Relaxed structures from a DFT study of the aqueous cleavage of the In-O bond of In(OH)2(H2O)-OIn(OH)2(H2O) (a cluster model of In2O3) by acetic acid; 3 further explicit waters

They can include metastable forms and fragments. Learned potentials proposed many of the starting structures.

The reactants' complex (2 C, 18 H, 2 In and 12 O atoms, singlet), relaxed in B3LYP-D4 in a continuum of water:
34
pbc="F F F"
O 1.236 -0.252 3.019
In 0.243 1.147 1.542
O -0.036 2.597 2.992
O -1.82 0.352 1.963
O 0.664 -0.446 0.181
In -0.123 -2.387 0.458
O -2.126 -1.867 0.696
O 0.22 -3.709 -1.061
O 0.629 -2.684 2.38
O 0.325 0.144 -2.467
C -0.939 0.088 -2.606
C -1.495 -0.893 -3.617
O -1.747 0.772 -1.915
O -0.741 2.315 -0.107
O 1.65 2.393 -1.727
O 2.224 2.059 0.847
H 0.965 -0.076 3.934
H 0.778 3.112 3.089
H -1.982 0.216 2.909
H -2.014 -0.544 1.504
H -2.616 -2.555 1.172
H 1.149 -3.987 -1.043
H 1.031 -1.237 2.834
H 1.388 -3.288 2.377
H 0.6 -0.161 -0.762
H -1.433 -1.903 -3.178
H -0.887 -0.893 -4.532
H -2.545 -0.679 -3.856
H -1.133 1.694 -0.82
H -0.063 2.824 -0.588
H 2.292 2.63 -2.413
H 1.179 1.58 -2.05
H 2.156 2.179 -0.145
H 2.973 1.457 0.993

The products' complex (2 C, 18 H, 2 In and 12 O atoms, singlet), relaxed in B3LYP-D4 in a continuum of water:
34
pbc="F F F"
O 3.357 1.384 1.33
In 1.917 2.513 0.34
O 1.604 1.453 -1.448
O 2.582 4.433 -0.001
O 0.163 2.37 1.455
In -1.047 -0.748 -0.2
O 1.098 -1.054 -0.8
O -2.957 -0.064 0.316
O -0.933 0.966 -1.607
O -1.149 -2.97 0.274
C -1.494 -3.259 -0.918
C -1.708 -4.686 -1.324
O -1.62 -2.315 -1.761
O -2.411 2.53 0.048
O -0.247 -0.136 1.763
O 2.327 -1.011 1.605
H 3.601 1.806 2.167
H 2.149 1.775 -2.181
H 1.825 4.995 -0.229
H 1.436 -0.169 -1.133
H 1.632 -1.219 0.021
H -3.205 -0.411 1.187
H -1.441 1.71 -1.195
H 0.028 1.274 -1.668
H -0.62 2.637 0.937
H -0.73 -5.1 -1.622
H -2.389 -4.751 -2.182
H -2.085 -5.277 -0.479
H -2.782 1.625 0.26
H -3.162 3.083 -0.211
H 0.654 -0.524 1.895
H -0.09 0.884 1.703
H 2.897 -1.625 2.092
H 2.803 -0.121 1.565

An intermediate (2 C, 18 H, 2 In and 12 O atoms, singlet), relaxed in B3LYP-D4 in a continuum of water:
34
pbc="F F F"
O -2.531 -1.735 -3.229
In -1.709 -0.904 -1.533
O -0.514 -2.817 -1.343
O -2.238 -1.414 0.532
O 0.186 0.064 -1.342
In 1.284 -0.242 0.511
O 0.938 1.995 0.802
O -0.223 -0.689 1.916
O 1.549 -2.298 0.067
O 3.349 0.378 -0.313
C 3.869 0.347 0.847
C 5.332 0.62 1.039
O 3.133 0.049 1.842
O -1.566 2.623 0.261
O -4.308 0.354 0.815
O -2.822 0.9 -1.322
H 0.356 -2.657 -0.803
H -0.239 -3.154 -2.21
H -1.452 -1.123 1.143
H -0.457 0.106 2.418
H -0.026 2.236 0.628
H -3.021 -0.867 0.797
H -3.19 -1.124 -3.593
H 2.361 -2.429 -0.444
H 0.076 1.009 -1.528
H 5.512 1.094 2.013
H 5.727 1.24 0.225
H 5.859 -0.348 1.029
H -2.114 2.642 1.059
H 1.138 2.296 1.702
H -3.917 0.647 -0.054
H -5.172 -0.026 0.597
H -2.031 1.984 -0.36
H -3.139 1.244 -2.17

An intermediate (2 C, 18 H, 2 In and 12 O atoms, singlet), relaxed in B3LYP-D4 in a continuum of water:
34
pbc="F F F"
O 0.433 -1.109 3.064
In -0.025 0.608 2.002
O -1.01 2.403 2.228
O -2.026 -0.296 1.459
O 0.722 0.184 0.042
In 0.386 -1.776 -0.768
O 1.824 -2.779 -1.831
O -1.475 -2.366 -0.039
O 1.352 -2.603 1.135
O -0.583 -0.855 -2.542
C -0.957 0.359 -2.71
C -1.801 0.636 -3.932
O -0.678 1.294 -1.916
O -2.636 2.037 0.039
O 3.353 0.639 0.472
O 2.002 1.512 2.608
H 1.05 -2.063 1.942
H -0.37 3.125 2.324
H -2.46 0.373 0.878
H -1.384 -3.148 0.527
H 1.724 -2.572 -2.773
H -1.881 -1.125 0.889
H 1.113 -0.922 3.729
H 2.32 -2.544 1.117
H 0.264 0.76 -0.633
H -2.806 0.215 -3.76
H -1.379 0.13 -4.812
H -1.893 1.714 -4.117
H -2.011 1.868 -0.695
H -2.065 2.369 0.775
H 2.443 0.402 0.158
H 3.804 -0.208 0.611
H 1.993 2.483 2.629
H 2.657 1.255 1.899

A reactant or product on its own (8 H, 2 In and 7 O atoms, singlet), relaxed in B3LYP-D4 in a continuum of water:
17
pbc="F F F"
O 0.322 1.838 3.271
In 0.537 1.237 1.348
O 1.541 2.06 -0.217
O 1.267 -0.824 1.585
O -1.245 0.577 0.37
In -0.916 -0.709 -1.333
O 0.227 0.681 -2.341
O 0.391 -2.078 -0.445
O -2.656 -1.521 -2.023
H 0.375 2.805 3.319
H 1.168 1.62 -1.017
H 0.954 -1.406 0.78
H 2.234 -0.898 1.639
H 0.788 0.245 -3
H -0.058 -2.907 -0.22
H -1.901 0.219 0.989
H -3.028 -0.939 -2.705
